Relaxed structures: Pnma BaBr2(100) on Ia-3 Lu2O3(110)

3 cells of BaBr2(100) on 2 of Lu2O3(110), with [001] along [001]; the film is strained by +3.2% and −2.3% in the plane and −0.2% along its normal. The learned potential PET-MAD placed the film on the substrate, for up to three pairs of terminations. DFT then relaxed up to 6 Å on each side of the interface, with the rest of the substrate held and the rest of the film rigid, and the same atoms of each slab alone.

The interface (Ba30Br60Lu80O120), relaxed in r2SCAN+rVV10:
290
Lattice="5.9118 8.3605 0 -11.8235 8.3605 0 0 0 51.84" pbc="T T F"
O 0.826 4.126 6.615
O -2.13 12.486 6.615
O -8.106 10.649 6.699
O 0.762 10.649 6.699
O -2.43 5.718 6.838
Lu -7.642 8.573 6.846
Lu 1.225 8.573 6.846
O -5.386 14.079 6.838
O -6.493 6.754 6.856
O 2.374 6.754 6.856
Lu 1.488 2.146 7.02
Lu -1.467 10.507 7.02
Lu -4.407 6.322 7.056
Lu 4.46 6.322 7.056
O -0.664 1.874 7.207
Lu -1.201 4.028 7.198
O -9.637 8.367 7.239
O -0.769 8.367 7.239
O -3.62 10.235 7.207
Lu -4.157 12.388 7.198
Lu -7.2 5.172 8.287
Lu 1.668 5.172 8.287
O -4.957 5.049 8.598
Lu -1.661 7.018 8.617
O -3.788 7.588 8.569
O 5.08 7.588 8.569
O -6.746 9.131 8.627
O 2.121 9.131 8.627
O -7.913 13.41 8.598
Lu -4.617 15.379 8.617
Lu -7.57 11.251 8.702
Lu 1.298 11.251 8.702
O 1.997 2.998 8.897
O -2.498 3.281 8.865
O -0.438 5.22 8.854
O -0.959 11.359 8.897
O -5.454 11.641 8.865
O -3.393 13.58 8.854
Lu -1.642 1.225 8.961
Lu -4.598 9.585 8.961
O -9.585 8.261 10.217
O -0.718 8.261 10.217
O -6.9 6.208 10.295
O 1.968 6.208 10.295
Lu -4.64 6.411 10.344
Lu 4.228 6.411 10.344
O -0.435 2.232 10.49
O -3.391 10.593 10.49
Lu -1.466 4.191 10.561
O -2.509 6.129 10.637
Lu -7.395 8.357 10.576
Lu 1.472 8.357 10.576
Lu -4.421 12.552 10.561
O -5.465 14.489 10.637
Lu -10.138 10.319 10.789
Lu -1.271 10.319 10.789
O -7.888 10.516 10.796
O 0.979 10.516 10.796
O -5.194 8.432 10.901
O 3.674 8.432 10.901
Lu -10.15 7.177 12.147
Lu -1.282 7.177 12.147
O -2.507 3.132 12.223
O -4.941 5.407 12.231
O -5.463 11.492 12.223
O -7.896 13.767 12.231
O -0.449 5.082 12.308
O -3.405 13.442 12.308
Lu -1.282 1.322 12.387
Lu -7.194 5.503 12.387
Lu 1.674 5.503 12.387
Lu -4.238 9.683 12.387
O 1.985 3.361 12.466
O -8.035 7.595 12.543
O 0.832 7.595 12.543
O -0.971 11.721 12.466
Lu -4.63 3.274 12.627
O -10.991 9.131 12.551
O -2.123 9.131 12.551
Lu -7.586 11.634 12.627
O -5.079 8.356 13.877
O 3.788 8.356 13.877
Lu -1.674 4.319 13.957
O -2.252 6.504 13.963
Lu -4.63 12.679 13.957
O -5.208 14.865 13.963
O -8.164 10.13 14.113
O 0.703 10.13 14.113
Lu 1.478 2.09 14.197
Lu -4.434 6.27 14.197
Lu 4.434 6.27 14.197
Lu -1.478 10.451 14.197
O -0.704 2.41 14.282
O -3.659 10.771 14.282
O -6.615 6.037 14.432
O 2.252 6.037 14.432
Lu -7.194 8.222 14.438
Lu 1.674 8.222 14.438
O -3.788 4.185 14.517
O -6.744 12.545 14.517
Lu -1.282 0.906 15.767
O 2.123 3.41 15.844
Lu -4.238 9.267 15.767
O -0.832 11.77 15.844
O -0.832 4.946 15.852
O -10.852 9.18 15.929
O -1.985 9.18 15.929
O -3.788 13.306 15.852
Lu -1.674 7.038 16.008
Lu -7.586 11.219 16.008
Lu 1.282 11.219 16.008
Lu -4.63 15.399 16.008
O -8.419 7.459 16.087
O 0.449 7.459 16.087
Lu -7.586 5.364 16.248
Lu 1.282 5.364 16.248
O -3.927 7.134 16.163
O 4.941 7.134 16.163
O -6.361 9.409 16.171
O 2.507 9.409 16.171
O -3.659 4.094 17.498
O -6.615 12.454 17.498
O -0.971 2.046 17.583
Lu 1.282 2.229 17.578
O -3.927 10.406 17.583
Lu -1.674 10.589 17.578
O -6.361 6.411 17.733
O 2.507 6.411 17.733
Lu -1.478 4.18 17.818
Lu -7.39 8.361 17.818
Lu 1.478 8.361 17.818
Lu -4.434 12.541 17.818
O -8.419 10.31 17.903
O 0.449 10.31 17.903
O 0.704 4.267 18.137
Lu -4.238 6.132 18.058
O -1.985 6.315 18.052
O -2.252 12.627 18.137
Lu -7.194 14.492 18.058
O -4.941 14.675 18.052
Lu -4.241 3.005 19.398
O -8.432 7.302 19.439
Lu -7.176 11.366 19.354
O 0.445 7.318 19.472
O -6.338 9.261 19.514
O -10.85 9.565 19.457
O -1.97 9.603 19.503
Lu -1.287 1.318 19.598
Lu -7.179 5.495 19.614
Lu 1.675 5.502 19.628
O 2.508 9.259 19.558
Lu -4.223 9.7 19.63
O 4.948 7.541 19.681
O -3.899 7.559 19.681
O -2.112 3.425 19.815
O -5.075 4.964 19.759
Lu -1.679 7.47 19.838
O -5.062 11.795 19.816
O -8.047 13.309 19.753
Lu -4.646 15.811 19.825
Lu -7.578 8.485 21.14
O -8.179 10.654 21.1
O 0.849 4.152 21.167
Lu 1.291 8.487 21.222
O 0.686 10.655 21.198
O -2.093 12.54 21.175
O -2.218 5.947 21.364
Lu -10.333 10.427 21.441
O -5.188 14.321 21.361
Lu -4.447 6.305 21.462
Lu 4.394 6.254 21.457
O -6.614 6.603 21.476
O 2.228 6.564 21.53
Lu -1.475 10.455 21.52
O -0.714 1.83 21.642
O -3.669 10.219 21.695
Lu -1.271 4.02 21.753
O -9.698 8.34 21.782
O -0.827 8.356 21.827
Lu -4.233 12.391 21.77
O -4.979 4.852 22.834
Lu -7.106 5.067 22.936
O -6.69 9.2 22.905
O -7.912 13.225 22.921
Lu 1.758 4.936 22.975
O 5.115 7.562 23.011
Lu -1.699 7.011 23.107
O -3.708 7.629 23.052
O 2.14 9.161 23.072
Lu -7.567 11.203 23.067
Lu -4.681 15.404 23.083
Lu 1.275 11.225 23.215
Lu 4.168 9.419 23.287
O -9.697 11.199 23.308
O -2.343 3.159 23.429
Lu -4.76 9.45 23.363
O -5.318 11.567 23.448
O -3.392 13.711 23.401
O -0.375 5.321 23.462
O -0.965 11.31 23.47
Br -7.383 6.853 25.312
Br 0.168 0.999 25.405
Ba -3.637 12.472 25.549
Ba -1.153 4.05 25.574
Br -4.381 3.77 25.921
Br 2.163 4.475 25.975
Br -1.819 7.322 25.951
Br -5.344 9.737 26.192
Ba -8.841 9.535 27.16
Ba -4.892 6.635 27.356
Ba 4.016 6.612 27.372
Ba 0.001 9.628 27.444
Br -4.635 14.922 27.42
Br 3.191 9.607 27.757
Br -1.255 12.491 27.959
Br 0.824 6.514 28.914
Br -7.288 11.93 28.871
Br -3.08 8.998 29.025
Br 0.8 1.85 29.432
Br -7.202 7.769 29.408
Br -3.349 4.803 29.543
Br 4.34 7.142 30.436
Br 0.378 9.971 30.506
Br -3.664 12.767 30.478
Ba -2.44 1.808 31.251
Ba -6.381 4.594 31.251
Ba 2.485 4.594 31.251
Ba -10.323 7.381 31.251
Ba -1.456 7.381 31.251
Ba -5.397 10.168 31.251
Br -0.623 4.378 32.111
Br -4.564 7.164 32.111
Br -8.506 9.951 32.111
Br 1.755 7.744 33.078
Br -2.186 10.531 33.078
Br -6.127 13.318 33.078
Br -0.171 0.824 33.533
Br -4.112 3.611 33.533
Br -8.053 6.398 33.533
Br 2.207 4.193 34.505
Br -1.734 6.98 34.505
Br -5.676 9.767 34.505
Ba -0.9 3.976 35.364
Ba -4.842 6.763 35.364
Ba 4.026 6.761 35.364
Ba -8.783 9.549 35.364
Ba 0.085 9.548 35.364
Ba -3.856 12.335 35.364
Br 3.192 9.767 36.223
Br -0.75 12.554 36.223
Br -4.691 15.341 36.223
Br 0.815 6.397 37.195
Br -3.126 9.184 37.195
Br -7.067 11.971 37.195
Br 0.771 2.173 37.651
Br -3.171 4.96 37.651
Br -7.112 7.747 37.651
Br 4.304 7.163 38.616
Br 0.363 9.95 38.616
Br -3.578 12.737 38.616
Ba -2.44 1.808 39.477
Ba -6.381 4.594 39.477
Ba 2.485 4.594 39.477
Ba -10.323 7.381 39.477
Ba -1.456 7.381 39.477
Ba -5.397 10.168 39.477
Br -0.64 4.354 40.285
Br -4.581 7.141 40.285
Br -8.523 9.928 40.285
Br 1.777 7.776 41.34
Br -2.164 10.562 41.34
Br -6.105 13.349 41.34
Br -0.171 0.837 41.885
Br -4.113 3.623 41.885
Br -8.054 6.41 41.885
Br 2.116 4.069 42.702
Br -1.825 6.856 42.702
Br -5.766 9.642 42.702
Ba -0.956 3.906 43.446
Ba -4.897 6.693 43.446
Ba -8.838 9.48 43.446
Ba 3.951 6.673 43.818
Ba 0.009 9.46 43.818
Ba -3.932 12.247 43.818
Br 3.231 9.844 44.819
Br -0.71 12.631 44.819
Br -4.652 15.418 44.819
Br 0.916 6.563 45.146
Br -3.025 9.35 45.146
Br -6.966 12.136 45.146
